Relaxed point defects in ErBiGeO5 (Pbca)

Each is one defect in a periodic cell, named by the atoms that it adds and removes. Nearby atoms may have rearranged, and its site needn't be the most stable one. Unless it was free, the lattice is the bulk crystal's, which may come from another functional.

One O vacancy (Bi16Er16Ge16O79), relaxed in r2SCAN:
127
Lattice="-10.6163 0 0 -21.2325 0 -10.9552 -21.2325 -15.243 0" pbc="T T T"
O -40.832 -13.336 -10.666
O -36.151 -5.738 -10.669
O -30.844 -5.742 -10.666
O -46.137 -13.344 -10.648
O -40.856 -8.572 -10.518
O -35.538 -8.579 -10.518
O -30.8 -0.935 -10.496
O -25.497 -0.941 -10.492
Ge -42.42 -9.113 -9.916
Ge -37.112 -9.088 -9.907
Ge -29.233 -1.453 -9.884
Ge -23.924 -1.451 -9.885
Er -47.714 -14.437 -9.385
Er -42.407 -14.437 -9.401
Er -34.561 -6.818 -9.42
Er -29.251 -6.813 -9.416
Bi -31.62 -4.007 -9.356
Bi -26.31 -4.008 -9.355
Bi -40.043 -11.634 -9.349
Bi -34.714 -11.64 -9.332
O -42.144 -10.675 -9.137
O -36.825 -10.651 -9.118
O -29.523 -3.022 -9.101
O -24.208 -3.022 -9.103
O -32.625 -7.972 -8.888
O -37.921 -7.946 -8.872
O -23.118 -0.309 -8.848
O -17.808 -0.319 -8.841
O -38.483 -12.946 -8.368
O -33.175 -5.332 -8.387
O -27.867 -5.324 -8.385
O -43.786 -12.959 -8.344
O -41.137 -12.949 -8.05
O -30.521 -5.324 -8.058
O -25.211 -5.326 -8.061
O -35.823 -12.944 -8.038
O -35.271 -7.951 -7.589
O -29.968 -7.952 -7.59
O -20.464 -0.323 -7.58
O -15.137 -0.312 -7.563
O -39.487 -10.65 -7.326
O -34.175 -10.659 -7.311
O -26.861 -3.018 -7.328
O -21.568 -3.015 -7.341
Bi -37.384 -11.634 -7.081
Bi -28.965 -4.007 -7.08
Bi -23.655 -4.009 -7.082
Er -39.774 -14.429 -6.993
Er -34.42 -14.417 -6.99
Bi -32.067 -11.666 -7.033
Er -31.909 -6.819 -7.046
Er -26.595 -6.812 -7.036
Ge -34.462 -9.087 -6.547
Ge -29.156 -9.084 -6.546
Ge -21.271 -1.452 -6.533
Ge -15.954 -1.452 -6.532
O -32.892 -8.564 -5.944
O -27.585 -8.564 -5.943
O -22.845 -0.946 -5.935
O -17.523 -0.936 -5.923
O -38.176 -13.332 -5.758
O -28.182 -5.733 -5.774
O -22.873 -5.736 -5.773
O -32.841 -13.284 -5.69
O -30.187 -9.52 -5.177
O -24.896 -9.513 -5.189
O -20.214 -1.917 -5.2
O -14.905 -1.876 -5.175
O -35.554 -14.277 -5.009
O -30.259 -14.294 -5.01
O -25.49 -6.686 -5.032
O -20.182 -6.688 -5.04
Ge -37.134 -13.788 -4.41
Ge -23.924 -6.161 -4.418
Ge -18.617 -6.163 -4.422
Ge -31.743 -13.56 -4.224
Bi -24.156 -11.258 -3.91
Bi -29.399 -11.236 -3.863
Er -26.484 -8.426 -3.942
Er -21.175 -8.428 -3.95
Bi -21.01 -3.612 -3.878
Bi -15.696 -3.585 -3.879
Er -18.669 -0.781 -3.938
Er -13.289 -0.773 -3.922
O -26.246 -12.22 -3.616
O -18.913 -4.606 -3.625
O -13.596 -4.604 -3.62
O -32.594 -14.91 -3.379
O -27.326 -14.917 -3.367
O -23.122 -7.32 -3.389
O -17.814 -7.314 -3.387
O -22.548 -9.977 -2.976
O -27.877 -9.951 -2.93
O -17.256 -2.29 -2.902
O -11.944 -2.296 -2.9
O -19.925 -9.953 -2.589
O -25.225 -9.925 -2.588
O -14.595 -2.288 -2.568
O -9.298 -2.295 -2.579
O -35.285 -14.909 -2.093
O -29.96 -14.923 -2.081
O -20.465 -7.317 -2.11
O -15.154 -7.306 -2.108
O -28.867 -12.22 -1.851
O -16.255 -4.598 -1.857
O -10.95 -4.61 -1.854
O -23.599 -12.203 -1.842
Bi -21.491 -11.27 -1.627
Bi -26.754 -11.248 -1.591
Er -23.837 -8.445 -1.568
Er -18.527 -8.434 -1.554
Bi -18.355 -3.596 -1.605
Bi -13.048 -3.597 -1.598
Er -10.68 -0.79 -1.56
Er -5.371 -0.804 -1.545
Ge -21.271 -6.172 -1.069
Ge -15.965 -6.161 -1.072
Ge -29.155 -13.783 -1.048
Ge -23.862 -13.777 -1.049
O -17.534 -6.691 -0.469
O -12.218 -6.719 -0.466
O -27.585 -14.288 -0.442
O -22.284 -14.271 -0.448
O -22.212 -9.573 -0.349
O -16.922 -9.511 -0.319
O -12.266 -1.874 -0.293
O -6.953 -1.886 -0.286
